Relaxed structures from a DFT study of interstitial H in amorphous In-Ga-Zn oxide (In:Ga:Zn = 2:1:3)

They can include metastable forms and reference structures, such as a clean host or a free molecule. Learned potentials proposed many of the starting structures, and made any amorphous part.

A periodic cell (Ga12HIn24O90Zn36, charge +1), relaxed in r2SCAN:
163
Lattice="12.5601 0 0 0 12.5601 0 0 0 12.5601" pbc="T T T"
O 3.158 0.582 0.068
O 12.529 1.377 0.236
O 0.933 11.028 0.345
In 8.528 2.603 0.398
Zn 2.929 8.303 0.444
O 5.675 2.229 0.471
O 8.792 4.867 0.534
Zn 10.672 5.089 0.499
In 9.199 9.753 0.475
Ga 6.072 0.455 0.674
In 3.542 2.546 1.018
O 7.821 0.642 1.085
Zn 12.297 7.809 1.091
O 10.268 11.629 1.117
O 7.092 9.899 1.187
In 3.095 11.269 1.288
O 10.248 1.745 1.397
O 1.45 3.224 1.394
O 3.706 4.877 1.501
O 6.66 6.529 1.479
O 11.935 5.952 1.573
In 1.621 5.379 1.742
O 1.655 7.518 1.706
Zn 12.161 11.154 1.824
O 5.244 11.875 1.854
Ga 7.737 5.167 2.231
Zn 7.411 8.134 2.232
Ga 9.167 0.216 2.257
In 12.44 2.058 2.307
O 9.289 8.747 2.289
O 7.956 3.284 2.387
Zn 5.003 5.943 2.408
O 12.216 9.269 2.457
O 3.361 9.51 2.583
Ga 6.471 10.803 2.868
O 2.61 12.494 2.852
O 12.272 0.097 2.996
O 4.394 2.273 2.964
O 9.03 6.044 3.158
Zn 6.184 3.007 3.292
Zn 10.968 5.641 3.251
O 11.432 3.684 3.382
O 8.094 11.541 3.413
Zn 4.343 0.368 3.474
Ga 10.681 8.861 3.454
In 1.544 8.983 3.461
O 6.247 4.934 3.643
Zn 9.528 3.036 3.678
O 6.418 9.117 3.755
O 9.477 1.062 3.901
Zn 2.979 3.223 3.942
O 1.778 4.851 3.861
O 4.269 6.828 4.025
Zn 4.451 8.805 4.015
O 1.3 2.129 4.129
O 11.043 7.284 4.345
Zn 10.894 12.38 4.347
In 1.362 0 4.546
O 10.651 10.396 4.505
O 5.606 11.878 4.452
O 1.093 10.521 4.717
O 7.035 2.414 4.94
Zn 2.574 6.259 4.854
Zn 8.81 10.343 4.929
In 7.409 0.339 5.141
In 0.287 3.716 5.076
In 8.766 6.392 5.162
O 9.396 4.285 5.304
O 1.643 7.869 5.297
O 4.141 3.563 5.532
In 5.25 5.503 5.461
O 8.707 8.516 5.664
Zn 12.34 7.437 5.781
O 12.041 12.419 5.893
O 2.929 0.237 6.019
In 6.613 8.791 6.014
O 4.569 9.262 5.982
Zn 12.224 10.453 6.003
Zn 8.431 2.865 6.245
O 12.384 5.547 6.219
O 6.852 6.639 6.178
Zn 4.727 11.846 6.23
O 7.666 11.047 6.337
Zn 5.701 2.745 6.399
O 11.607 2.776 6.515
O 8.937 1.01 6.563
Zn 3.045 2.181 6.55
O 5.883 0.914 6.776
Zn 10.838 1.055 6.787
O 1.573 3.486 6.842
O 3.445 6.24 6.764
O 11.649 8.847 6.959
In 10.646 4.537 7.13
O 9.473 6.307 7.217
In 2.971 8.423 7.174
Zn 9.836 8.26 7.301
O 5.897 4.454 7.501
In 1.365 5.382 7.732
O 1.774 10.087 7.71
H 7.473 10.024 7.812
Zn 8.474 12.124 7.772
O 8.732 3.643 8.021
O 6.973 9.25 8.146
In 2.424 12.068 8.136
Zn 4.25 5.005 8.216
In 7.711 5.53 8.208
O 4.631 11.612 8.234
O 2.806 1.639 8.363
In 0.457 2.359 8.352
O 0.448 0.226 8.466
Zn 0.337 9.017 8.48
O 10.172 11.462 8.511
O 1.356 7.307 8.565
Zn 5.764 0.713 8.666
O 12.078 4.409 8.798
O 10.802 1.667 8.886
Zn 5.311 10.021 8.965
O 3.892 8.675 9.134
O 9.4 8.556 9.216
O 7.655 0.482 9.252
O 2.75 4.816 9.296
Ga 11.443 12.557 9.344
In 8.879 2.227 9.617
O 6.786 6.798 9.625
Ga 10.112 10.172 9.782
Zn 3.09 2.806 9.864
O 11.888 9.731 9.933
O 9.243 5.468 10.026
O 5.037 1.803 10.076
Ga 7.696 8.44 10.053
Ga 11.032 5.022 10.204
Zn 4.991 7.496 10.322
O 2.655 11.726 10.302
O 1.176 2.172 10.417
Zn 2.961 9.783 10.532
In 1.524 6.752 10.63
O 6.119 9.209 10.647
O 11.869 6.58 10.725
Zn 4.249 0.202 10.963
Zn 10.346 7.64 10.975
Zn 7.934 12.27 11.042
O 7.62 3.105 11.089
O 8.876 10.551 11.096
O 11.759 12.069 11.104
Ga 5.686 3.073 11.318
O 9.385 1.087 11.415
O 5.755 4.944 11.443
O 1.476 8.752 11.391
In 1.279 0.261 11.541
In 7.678 5.719 11.509
O 3.577 7.058 11.544
O 3.643 3.347 11.645
Ga 0.033 9.915 11.644
O 6.024 12.046 11.643
O 11.174 3.873 11.661
O 8.523 7.785 11.688
In 0.635 3.389 11.959
Zn 3.867 5.238 12.089
O 1.486 5.291 12.111
Zn 5.808 10.108 12.325
O 11.19 8.919 12.431
O 3.853 9.936 12.379
Ga 10.832 0.582 12.472

A periodic cell (Ga12HIn24O90Zn36, charge +1), relaxed in HSE06:
163
Lattice="12.5601 0 0 0 12.5601 0 0 0 12.5601" pbc="T T T"
O 3.153 0.582 0.089
O 12.533 1.383 0.253
In 8.538 2.608 0.394
Zn 2.922 8.302 0.439
O 0.937 11.029 0.35
O 5.662 2.215 0.47
O 8.792 4.869 0.523
Zn 10.675 5.091 0.493
In 9.217 9.796 0.504
Ga 6.079 0.451 0.672
In 3.547 2.557 1.011
O 7.827 0.651 1.069
Zn 12.3 7.81 1.112
O 10.275 11.651 1.134
O 7.104 9.916 1.182
In 3.109 11.262 1.298
O 10.245 1.764 1.387
O 1.457 3.227 1.388
O 3.697 4.886 1.492
O 6.664 6.534 1.508
O 11.934 5.95 1.576
In 1.624 5.381 1.736
O 1.655 7.513 1.71
Zn 12.174 11.163 1.834
O 5.253 11.879 1.859
Ga 7.744 5.171 2.224
Zn 7.407 8.155 2.22
Ga 9.162 0.241 2.255
In 12.463 2.064 2.318
O 9.295 8.755 2.284
O 7.962 3.293 2.37
Zn 5.007 5.927 2.409
O 12.218 9.273 2.473
O 3.343 9.503 2.591
Ga 6.472 10.816 2.874
O 2.613 12.453 2.871
O 12.285 0.113 2.997
O 4.386 2.281 2.951
O 9.038 6.023 3.167
Zn 6.197 2.997 3.285
Zn 10.981 5.641 3.257
O 11.457 3.677 3.388
O 8.082 11.565 3.419
Zn 4.342 0.377 3.462
Ga 10.679 8.862 3.459
In 1.538 8.993 3.468
O 6.242 4.914 3.639
Zn 9.546 3.037 3.655
O 6.408 9.133 3.751
O 9.495 1.068 3.885
Zn 2.977 3.233 3.938
O 1.767 4.853 3.854
O 4.269 6.804 4.027
Zn 4.447 8.784 4.01
O 1.307 2.127 4.141
O 11.042 7.289 4.346
Zn 10.898 12.379 4.338
O 10.624 10.394 4.502
O 5.6 11.901 4.467
In 1.359 12.554 4.551
O 1.076 10.524 4.715
O 7.041 2.391 4.933
Zn 2.565 6.262 4.854
Zn 8.781 10.331 4.928
In 0.294 3.709 5.087
In 7.405 0.329 5.161
In 8.77 6.374 5.16
O 9.413 4.281 5.301
O 1.635 7.875 5.285
In 5.246 5.489 5.44
O 4.13 3.562 5.541
O 8.684 8.497 5.652
Zn 12.339 7.43 5.782
O 12.039 12.418 5.882
O 2.903 0.24 6.035
In 6.594 8.729 5.997
O 4.564 9.178 5.981
Zn 12.192 10.451 5.983
O 6.854 6.605 6.137
Zn 8.46 2.844 6.222
O 12.388 5.54 6.228
Zn 4.719 11.925 6.245
Zn 5.711 2.756 6.379
O 7.682 11.061 6.351
O 8.964 0.996 6.538
O 11.612 2.786 6.523
Zn 3.016 2.181 6.562
O 5.897 0.938 6.798
Zn 10.864 1.058 6.802
O 3.419 6.242 6.76
O 1.558 3.49 6.859
O 11.64 8.844 6.96
In 10.646 4.532 7.127
O 9.46 6.291 7.212
In 2.963 8.418 7.182
Zn 9.821 8.252 7.295
O 5.9 4.458 7.481
H 7.431 10.029 7.721
O 1.787 10.078 7.743
In 1.35 5.378 7.751
Zn 8.501 12.139 7.775
O 8.726 3.623 8.006
O 6.957 9.251 8.085
Zn 4.234 5.007 8.168
In 7.71 5.498 8.193
O 4.619 11.624 8.241
In 2.41 12.073 8.154
O 2.787 1.635 8.374
In 0.461 2.365 8.369
O 0.435 0.243 8.458
Zn 0.325 9.018 8.482
O 10.184 11.482 8.546
O 1.345 7.293 8.591
Zn 5.777 0.711 8.685
O 12.068 4.414 8.796
O 10.805 1.681 8.899
Zn 5.314 10.005 8.91
O 3.887 8.685 9.134
O 9.379 8.584 9.205
O 7.671 0.492 9.258
O 2.755 4.795 9.274
Ga 11.449 0.02 9.369
In 8.883 2.233 9.618
O 6.783 6.776 9.591
Ga 10.101 10.183 9.794
Zn 3.085 2.814 9.868
O 9.231 5.406 10.004
Ga 7.695 8.398 10.038
O 11.866 9.706 9.956
O 5.032 1.804 10.085
Ga 11.027 5.023 10.202
Zn 4.987 7.514 10.315
O 2.641 11.737 10.316
O 1.171 2.171 10.435
Zn 2.955 9.791 10.538
In 1.505 6.762 10.649
O 6.141 9.204 10.618
O 11.85 6.578 10.733
Zn 4.242 0.209 10.98
Zn 10.364 7.682 10.994
Zn 7.952 12.282 11.048
O 7.623 3.076 11.098
O 8.905 10.567 11.135
O 11.782 12.076 11.115
Ga 5.689 3.066 11.326
O 9.409 1.095 11.41
O 1.468 8.758 11.398
O 5.783 4.933 11.451
In 7.7 5.694 11.481
O 3.568 7.056 11.532
In 1.284 0.267 11.57
O 6.028 12.05 11.645
O 3.653 3.352 11.65
O 11.194 3.885 11.658
O 8.522 7.743 11.654
Ga 0.029 9.925 11.652
In 0.637 3.393 11.965
Zn 3.886 5.243 12.083
O 1.474 5.293 12.108
Zn 5.826 10.109 12.299
O 3.861 9.937 12.39
Ga 10.839 0.597 12.482
O 11.191 8.934 12.454

A periodic cell (Ga12HIn24O90Zn36, charge -1), relaxed in r2SCAN:
163
Lattice="12.5601 0 0 0 12.5601 0 0 0 12.5601" pbc="T T T"
O 3.124 0.619 0.043
O 12.495 1.395 0.228
In 8.474 2.629 0.33
Zn 2.863 8.294 0.322
O 0.903 11.034 0.324
O 5.643 2.268 0.391
In 9.185 9.749 0.413
O 8.76 4.899 0.494
Zn 10.646 5.113 0.473
Ga 6.029 0.492 0.578
O 7.766 0.68 1.025
In 3.545 2.599 0.958
Zn 12.296 7.85 1.072
O 7.101 9.982 1.129
O 10.237 11.647 1.073
O 10.186 1.77 1.336
In 3.046 11.285 1.276
O 1.467 3.249 1.354
O 3.691 4.984 1.45
O 6.679 6.61 1.399
O 11.912 5.994 1.545
In 1.605 5.416 1.707
O 1.661 7.572 1.676
Zn 12.122 11.185 1.791
O 5.171 11.927 1.751
Ga 9.114 0.255 2.205
Ga 7.707 5.203 2.192
Zn 7.362 8.223 2.201
In 12.479 2.049 2.282
Zn 4.982 6.075 2.332
O 9.28 8.763 2.254
O 7.937 3.308 2.352
O 12.214 9.306 2.445
O 3.389 9.612 2.668
Ga 6.413 10.914 2.792
O 2.514 12.513 2.832
O 4.366 2.339 2.92
O 12.191 0.109 3
Zn 10.948 5.654 3.229
O 9.009 6.023 3.17
Zn 6.177 3.046 3.318
O 11.484 3.696 3.295
O 8.053 11.611 3.325
Zn 4.252 0.434 3.412
Ga 10.68 8.871 3.422
O 6.176 4.99 3.487
In 1.569 9.041 3.46
Zn 9.561 3.042 3.579
O 6.48 9.25 3.685
O 1.809 4.894 3.83
O 9.438 1.098 3.861
Zn 3.004 3.277 3.967
O 4.305 6.968 4.015
O 1.312 2.147 4.09
Zn 4.566 8.971 4.114
O 11.065 7.302 4.306
O 5.554 11.981 4.332
Zn 10.761 12.328 4.325
O 10.447 10.355 4.51
In 1.275 0.009 4.559
Zn 8.515 10.088 4.655
O 0.96 10.532 4.71
Zn 2.598 6.316 4.814
O 6.998 2.47 4.976
In 0.28 3.715 5.039
In 7.331 0.365 5.128
O 9.565 4.197 5.24
In 8.761 6.275 5.206
O 1.661 7.906 5.284
In 5.257 5.596 5.367
O 4.219 3.638 5.542
O 8.514 8.377 5.746
Zn 12.35 7.448 5.753
O 11.923 12.415 5.864
O 2.86 0.255 5.998
O 4.47 9.688 5.976
Zn 12.044 10.46 5.956
O 7.527 11.003 6.122
Zn 8.482 2.845 6.173
O 12.394 5.545 6.165
O 7.089 5.6 6.218
Zn 4.623 11.767 6.155
Zn 3.11 2.192 6.519
O 11.662 2.706 6.509
O 8.813 0.92 6.603
Zn 5.778 2.855 6.551
In 6.602 9.115 6.561
O 5.704 0.934 6.693
O 3.483 6.273 6.736
Zn 10.712 1.038 6.793
O 1.613 3.514 6.762
H 5.797 7.579 6.83
O 11.614 8.838 6.925
In 10.68 4.485 7.115
In 3.038 8.517 7.147
O 9.546 6.244 7.237
Zn 9.804 8.192 7.273
In 1.37 5.4 7.662
O 1.787 10.102 7.737
Zn 8.271 11.783 7.762
O 8.806 3.566 7.98
O 5.839 4.127 8.082
In 2.417 12.084 8.127
Zn 4.234 5.041 8.221
O 2.735 1.684 8.328
In 0.473 2.336 8.29
In 7.691 5.381 8.272
O 4.58 11.666 8.318
O 0.438 0.206 8.434
Zn 0.329 9.027 8.422
O 10.136 11.454 8.443
O 1.365 7.335 8.489
O 7.238 9.79 8.505
Zn 5.722 0.752 8.595
O 12.091 4.384 8.779
O 10.798 1.635 8.854
O 3.965 8.758 9.085
Zn 5.412 10.179 9.142
O 7.592 0.41 9.174
O 9.492 8.47 9.212
O 2.667 4.881 9.281
Ga 11.426 12.52 9.296
In 8.833 2.113 9.521
O 6.837 6.871 9.584
Ga 10.102 10.142 9.684
Zn 3.071 2.838 9.83
O 11.907 9.806 9.869
O 4.973 1.797 10.049
O 9.207 5.432 10.044
Ga 7.695 8.599 9.984
Ga 11.002 5 10.163
Zn 5.018 7.51 10.24
O 2.593 11.731 10.302
O 1.16 2.184 10.399
In 1.518 6.715 10.54
Zn 2.942 9.788 10.452
O 11.861 6.563 10.643
O 6.066 9.138 10.77
Zn 4.202 0.197 10.909
Zn 10.349 7.635 10.911
O 7.59 3.02 11.003
O 8.879 10.528 11.022
Zn 7.893 12.22 10.962
O 11.752 12.098 11.076
Ga 5.689 3.104 11.215
O 1.455 8.746 11.314
O 9.348 1.038 11.351
O 5.795 4.97 11.449
O 3.557 7.067 11.435
In 1.246 0.286 11.524
In 7.653 5.886 11.521
O 3.631 3.422 11.59
Ga 0.028 9.934 11.589
O 5.98 12.035 11.58
O 11.165 3.888 11.651
O 8.545 7.867 11.665
In 0.626 3.418 11.928
O 1.438 5.331 12.098
Zn 3.908 5.29 12.05
Ga 10.791 0.597 12.43
O 11.202 8.929 12.384
O 3.78 9.947 12.37
Zn 5.734 10.121 12.361

A periodic cell (Ga12HIn24O90Zn36, charge -1), relaxed in HSE06:
163
Lattice="12.5601 0 0 0 12.5601 0 0 0 12.5601" pbc="T T T"
O 3.116 0.617 0.054
O 12.497 1.405 0.248
In 8.466 2.638 0.33
Zn 2.858 8.29 0.314
O 0.902 11.035 0.318
O 5.629 2.253 0.385
In 9.195 9.769 0.419
O 8.758 4.91 0.483
Zn 10.649 5.106 0.464
Ga 6.034 0.486 0.57
In 3.547 2.596 0.949
O 7.764 0.695 1.018
Zn 12.299 7.846 1.086
O 7.116 10.004 1.124
O 10.235 11.668 1.081
O 10.169 1.795 1.307
In 3.056 11.279 1.285
O 1.48 3.249 1.351
O 6.678 6.622 1.438
O 3.689 5.004 1.452
O 11.911 5.987 1.544
In 1.612 5.418 1.702
O 1.663 7.566 1.679
O 5.178 11.93 1.748
Zn 12.125 11.197 1.787
Ga 9.108 0.279 2.198
Ga 7.714 5.218 2.19
Zn 7.366 8.247 2.192
O 9.291 8.772 2.241
In 12.512 2.054 2.298
O 7.938 3.327 2.337
Zn 4.987 6.075 2.349
O 12.219 9.313 2.445
O 3.376 9.61 2.681
Ga 6.418 10.93 2.793
O 2.518 12.491 2.84
O 4.363 2.348 2.905
O 12.212 0.122 2.995
Zn 10.965 5.66 3.234
O 9.02 6.007 3.186
Zn 6.189 3.047 3.315
O 11.512 3.691 3.304
O 8.037 11.65 3.339
Zn 4.251 0.446 3.397
Ga 10.684 8.878 3.415
O 6.178 4.981 3.497
In 1.565 9.046 3.463
Zn 9.579 3.049 3.556
O 6.481 9.27 3.674
O 9.478 1.113 3.829
O 1.806 4.904 3.826
Zn 3.008 3.296 3.954
O 4.316 6.963 4.031
O 1.326 2.146 4.107
Zn 4.572 8.973 4.121
O 11.083 7.315 4.292
O 5.536 11.983 4.332
Zn 10.772 12.334 4.312
O 10.432 10.357 4.494
In 1.278 -0.001 4.56
Zn 8.504 10.095 4.66
O 0.948 10.533 4.7
Zn 2.6 6.324 4.821
O 6.992 2.441 4.972
In 0.292 3.711 5.05
In 7.293 0.346 5.146
O 9.56 4.188 5.237
In 8.753 6.264 5.207
O 1.661 7.914 5.272
In 5.257 5.587 5.357
O 4.204 3.644 5.548
Zn 12.357 7.441 5.746
O 8.514 8.366 5.745
Zn 12.027 10.455 5.936
O 11.925 12.411 5.851
O 2.838 0.241 6.015
O 4.473 9.681 5.99
Zn 8.501 2.807 6.147
O 7.516 10.989 6.134
O 12.394 5.536 6.17
O 7.073 5.643 6.213
Zn 4.602 11.759 6.165
Zn 3.076 2.18 6.526
O 11.667 2.712 6.513
Zn 5.765 2.842 6.532
O 8.832 0.885 6.555
In 6.619 9.099 6.576
O 5.697 0.924 6.702
O 3.482 6.292 6.732
Zn 10.733 1.033 6.802
O 1.601 3.521 6.777
H 5.785 7.593 6.867
O 11.619 8.833 6.923
In 10.668 4.471 7.105
O 9.54 6.224 7.224
In 3.055 8.523 7.158
Zn 9.813 8.172 7.272
In 1.336 5.392 7.689
Zn 8.294 11.803 7.749
O 1.805 10.091 7.768
O 8.788 3.544 7.959
O 5.831 4.133 8.047
In 2.4 12.085 8.146
Zn 4.214 5.04 8.169
In 7.678 5.358 8.244
O 2.71 1.68 8.337
In 0.473 2.337 8.3
O 0.42 0.218 8.426
Zn 0.329 9.022 8.425
O 4.563 11.668 8.35
O 1.354 7.314 8.516
O 7.24 9.765 8.512
O 10.14 11.465 8.465
Zn 5.718 0.743 8.606
O 12.075 4.38 8.768
O 10.784 1.641 8.851
O 3.966 8.761 9.094
Zn 5.42 10.166 9.133
O 7.599 0.422 9.163
O 9.499 8.477 9.21
O 2.666 4.863 9.262
Ga 11.422 12.54 9.314
In 8.829 2.123 9.524
O 6.843 6.845 9.568
Ga 10.1 10.146 9.691
Zn 3.061 2.85 9.834
O 11.903 9.811 9.882
O 9.201 5.376 10.015
Ga 7.696 8.564 9.975
O 4.962 1.805 10.051
Ga 11.001 4.998 10.157
Zn 5.018 7.516 10.248
O 2.571 11.739 10.316
O 1.153 2.186 10.416
Zn 2.93 9.794 10.454
O 11.852 6.555 10.645
In 1.514 6.711 10.555
O 6.079 9.121 10.773
Zn 4.19 0.203 10.914
Zn 10.366 7.661 10.914
Zn 7.904 12.224 10.949
O 7.588 3.001 11.012
O 8.898 10.534 11.04
O 11.761 12.126 11.083
Ga 5.686 3.098 11.221
O 9.355 1.04 11.336
O 1.451 8.739 11.317
O 3.549 7.055 11.431
In 1.241 0.292 11.547
O 5.821 4.961 11.458
In 7.682 5.857 11.478
O 3.638 3.427 11.6
O 11.182 3.895 11.643
O 8.548 7.841 11.641
Ga 0.032 9.93 11.595
O 5.981 12.038 11.573
In 0.625 3.417 11.938
O 1.421 5.327 12.099
Zn 3.94 5.292 12.061
Zn 5.744 10.125 12.349
Ga 10.787 0.619 12.433
O 11.205 8.934 12.392
O 3.782 9.948 12.383

A periodic cell (Ga12In24O90Zn36), relaxed in r2SCAN:
162
Lattice="12.5601 0 0 0 12.5601 0 0 0 12.5601" pbc="T T T"
O 3.149 0.583 0.051
O 12.529 1.378 0.227
In 8.537 2.627 0.348
O 0.93 11.029 0.317
O 5.653 2.228 0.448
Zn 2.914 8.287 0.385
In 9.191 9.723 0.422
O 8.807 4.898 0.508
Zn 10.693 5.12 0.463
Ga 6.076 0.461 0.639
O 7.816 0.685 1.047
In 3.538 2.54 0.999
Zn 12.321 7.827 1.073
O 10.261 11.636 1.08
O 7.098 9.917 1.167
In 3.09 11.266 1.296
O 10.241 1.758 1.359
O 1.454 3.23 1.389
O 3.722 4.902 1.509
O 6.678 6.548 1.484
O 11.95 5.969 1.556
In 1.631 5.391 1.733
O 1.688 7.538 1.697
Zn 12.153 11.178 1.789
O 5.224 11.897 1.815
Ga 9.157 0.234 2.215
Ga 7.769 5.195 2.211
Zn 7.408 8.171 2.244
In 12.429 2.065 2.291
O 9.309 8.764 2.268
O 7.945 3.315 2.353
Zn 5.023 5.959 2.433
O 12.261 9.301 2.421
O 3.42 9.565 2.676
Ga 6.434 10.824 2.838
O 2.578 12.52 2.83
O 12.248 0.108 2.984
O 4.39 2.303 2.951
Zn 10.983 5.662 3.244
O 9.046 6.059 3.18
Zn 6.181 3.05 3.286
O 8.067 11.584 3.33
O 11.419 3.697 3.368
Ga 10.729 8.872 3.411
Zn 4.313 0.397 3.456
In 1.586 9.004 3.465
Zn 9.505 3.051 3.669
O 6.284 4.976 3.688
O 6.49 9.165 3.752
O 9.461 1.08 3.874
Zn 2.973 3.241 3.934
O 1.772 4.868 3.854
O 4.289 6.855 4.041
O 1.291 2.137 4.113
Zn 4.56 8.831 4.093
O 11.158 7.312 4.275
Zn 10.854 12.378 4.326
O 5.566 11.894 4.407
In 1.335 0.003 4.539
O 10.602 10.401 4.461
Zn 8.709 10.234 4.715
O 1.048 10.527 4.71
Zn 2.589 6.269 4.844
O 7.022 2.403 4.916
In 7.392 0.326 5.104
In 0.272 3.712 5.064
In 8.669 6.372 5.176
O 9.339 4.263 5.3
O 1.686 7.887 5.302
O 4.122 3.585 5.527
In 5.261 5.553 5.497
O 8.743 8.482 5.648
Zn 12.378 7.441 5.763
O 11.997 12.425 5.876
O 2.917 0.229 5.995
O 4.655 9.303 6.048
Zn 12.14 10.457 5.958
Zn 8.415 2.807 6.249
O 12.375 5.544 6.203
O 7.616 11.007 6.156
Zn 4.722 11.801 6.209
O 6.834 6.693 6.279
In 6.736 8.937 6.321
Zn 5.68 2.74 6.365
Zn 3.038 2.172 6.531
O 11.571 2.751 6.481
O 8.864 0.936 6.602
O 5.838 0.908 6.743
Zn 10.761 1.03 6.779
O 1.548 3.47 6.829
O 3.456 6.245 6.767
O 11.666 8.842 6.936
In 10.626 4.518 7.1
O 9.467 6.279 7.202
In 3.023 8.432 7.179
Zn 9.854 8.239 7.284
O 5.891 4.435 7.496
In 1.348 5.368 7.721
O 1.816 10.074 7.715
Zn 8.351 11.87 7.729
O 8.724 3.616 8.016
In 2.437 12.06 8.122
Zn 4.242 4.992 8.208
In 7.712 5.513 8.226
O 4.622 11.602 8.232
O 2.794 1.635 8.345
In 0.431 2.328 8.33
O 7.132 9.406 8.329
O 0.454 0.199 8.448
Zn 0.36 9.021 8.448
O 10.152 11.426 8.46
Zn 5.754 0.695 8.636
O 1.352 7.292 8.555
O 12.058 4.385 8.775
O 10.802 1.626 8.853
Zn 5.41 10.037 8.967
O 3.927 8.696 9.125
O 7.638 0.391 9.196
O 9.501 8.462 9.222
O 2.735 4.803 9.278
Ga 11.435 12.503 9.3
In 8.847 2.135 9.552
O 6.788 6.78 9.632
Ga 10.119 10.126 9.724
Zn 3.083 2.799 9.849
Ga 7.676 8.502 9.942
O 11.927 9.793 9.886
O 9.238 5.466 10.033
O 5.031 1.803 10.051
Ga 11.017 4.989 10.188
Zn 5 7.507 10.315
O 2.657 11.725 10.293
O 1.167 2.172 10.398
Zn 2.98 9.785 10.499
In 1.519 6.731 10.612
O 11.867 6.537 10.732
O 6.09 9.154 10.719
Zn 4.248 0.2 10.946
Zn 10.329 7.6 10.931
O 7.612 3.047 11.039
O 8.898 10.533 11.047
Zn 7.926 12.226 10.998
O 11.765 12.089 11.077
Ga 5.697 3.066 11.297
O 9.376 1.06 11.375
O 1.48 8.743 11.358
In 1.273 0.258 11.52
O 5.783 4.93 11.484
In 7.666 5.806 11.515
O 3.569 7.035 11.511
O 3.637 3.357 11.628
Ga 0.038 9.912 11.612
O 6.018 12.037 11.621
O 11.174 3.856 11.658
O 8.515 7.827 11.655
In 0.64 3.385 11.95
Zn 3.895 5.237 12.096
O 1.486 5.287 12.111
Zn 5.787 10.099 12.337
Ga 10.826 0.583 12.435
O 11.204 8.906 12.392
O 3.826 9.931 12.391

A periodic cell (Ga12HIn24O90Zn36, charge +1), relaxed in r2SCAN:
163
Lattice="12.5601 0 0 0 12.5601 0 0 0 12.5601" pbc="T T T"
O 3.16 0.615 0.047
O 12.532 1.366 0.148
Zn 10.785 5.302 0.302
O 0.943 11.088 0.322
In 8.686 2.685 0.367
O 5.676 2.28 0.516
Zn 2.927 8.329 0.526
In 9.195 9.806 0.475
O 8.897 4.964 0.569
Ga 6.119 0.512 0.669
In 3.535 2.578 0.985
O 7.859 0.739 1.081
Zn 12.3 7.856 1.076
O 10.271 11.633 1.074
O 7.123 9.916 1.158
O 1.409 3.225 1.349
In 3.086 11.307 1.282
O 10.315 1.725 1.36
O 6.731 6.52 1.412
O 3.69 4.892 1.452
O 11.967 5.992 1.582
In 1.598 5.37 1.737
O 1.658 7.512 1.743
Zn 12.194 11.192 1.812
O 5.259 11.899 1.806
Ga 9.186 0.256 2.239
In 12.421 2.081 2.292
Ga 7.813 5.179 2.266
Zn 7.448 8.152 2.257
O 9.331 8.762 2.274
O 8.038 3.311 2.367
Zn 5.019 5.916 2.364
O 12.249 9.318 2.405
O 3.399 9.517 2.585
Ga 6.47 10.83 2.846
O 2.613 12.518 2.849
O 4.399 2.303 2.943
O 12.283 0.125 2.982
Zn 6.227 2.999 3.216
Zn 10.968 5.656 3.234
O 9.035 6.122 3.217
Zn 4.356 0.402 3.44
O 11.438 3.705 3.418
Ga 10.741 8.858 3.436
In 1.569 8.999 3.45
O 8.112 11.571 3.357
O 6.276 4.94 3.59
Zn 9.542 3.047 3.728
O 6.48 9.148 3.725
O 9.529 1.073 3.89
Zn 2.987 3.214 3.945
O 1.791 4.854 3.867
O 4.292 6.829 3.979
Zn 4.548 8.803 4.015
O 1.3 2.144 4.131
O 11.211 7.3 4.277
Zn 10.915 12.357 4.338
O 5.607 11.879 4.386
O 10.667 10.393 4.484
In 1.368 0.017 4.55
O 1.079 10.536 4.685
Zn 2.596 6.295 4.802
Zn 8.799 10.29 4.802
O 7.055 2.403 4.881
In 7.401 0.325 5.11
In 0.316 3.712 5.107
In 8.627 6.387 5.206
O 9.332 4.293 5.332
O 1.7 7.906 5.303
In 5.26 5.499 5.434
O 4.1 3.593 5.534
O 8.775 8.501 5.651
Zn 12.396 7.41 5.785
O 12.044 12.418 5.908
O 2.927 0.233 6.008
O 4.634 9.381 5.965
Zn 12.239 10.441 6.005
O 6.749 6.775 6.099
In 6.721 8.95 6.198
O 7.638 10.984 6.23
Zn 4.723 11.769 6.171
Zn 5.673 2.71 6.315
Zn 8.402 2.831 6.275
O 12.497 5.53 6.277
O 11.559 2.785 6.495
O 8.889 0.954 6.573
Zn 3.056 2.169 6.622
O 5.877 0.876 6.696
Zn 10.782 1.044 6.734
O 3.455 6.33 6.778
O 11.669 8.815 6.945
O 1.546 3.394 6.981
In 10.655 4.588 7.078
In 3.027 8.53 7.089
O 9.391 6.28 7.251
Zn 9.845 8.232 7.29
O 6.012 4.407 7.353
O 1.74 10.106 7.642
In 1.61 5.382 7.715
Zn 8.386 11.97 7.725
O 8.805 3.56 8.065
In 2.484 12.078 8.12
O 4.651 11.543 8.181
Zn 4.562 5.322 8.322
In 7.725 5.375 8.302
O 6.927 8.988 8.337
O 3.26 1.524 8.397
In 0.245 2.449 8.406
Zn 0.385 8.955 8.439
O 10.207 11.44 8.417
O 0.55 0.312 8.501
Zn 5.623 0.753 8.586
H 6.257 7.444 8.564
O 1.202 7.184 8.714
O 10.802 1.593 8.87
O 11.866 4.436 8.856
Zn 5.331 9.966 8.918
O 6.051 6.608 9.078
O 3.778 8.735 9.136
O 7.602 0.389 9.178
O 2.987 4.807 9.232
O 9.47 8.508 9.226
Ga 11.507 12.493 9.261
In 8.838 2.085 9.589
Ga 10.188 10.15 9.673
Zn 3.17 2.855 9.779
O 11.943 9.706 9.884
O 8.966 5.545 10.079
Ga 7.744 8.876 10.105
O 5.202 1.781 10.151
Ga 10.74 4.939 10.211
O 1.225 2.265 10.341
O 2.686 11.739 10.293
Zn 4.807 7.583 10.401
Zn 2.896 9.801 10.567
In 1.362 6.77 10.739
O 6.016 9.134 10.741
Zn 10.251 7.689 10.947
O 8.774 10.446 10.918
Zn 4.286 0.247 10.961
O 11.78 11.996 11.047
Zn 7.874 12.248 10.984
O 7.682 3.037 11.12
O 11.578 6.38 11.09
Ga 5.764 3.094 11.348
O 9.39 0.952 11.358
O 5.804 5.002 11.385
In 1.319 0.303 11.472
O 1.396 8.761 11.467
O 3.716 3.355 11.6
O 10.987 3.746 11.642
O 3.469 7.053 11.625
O 8.396 7.874 11.637
Ga 12.551 10.003 11.627
O 6.038 12.034 11.675
In 7.592 5.912 11.797
In 0.504 3.369 11.914
Zn 3.843 5.225 12.011
O 1.413 5.236 12.087
Ga 10.847 0.541 12.417
O 11.135 8.975 12.381
O 3.807 9.946 12.391
Zn 5.753 10.135 12.377
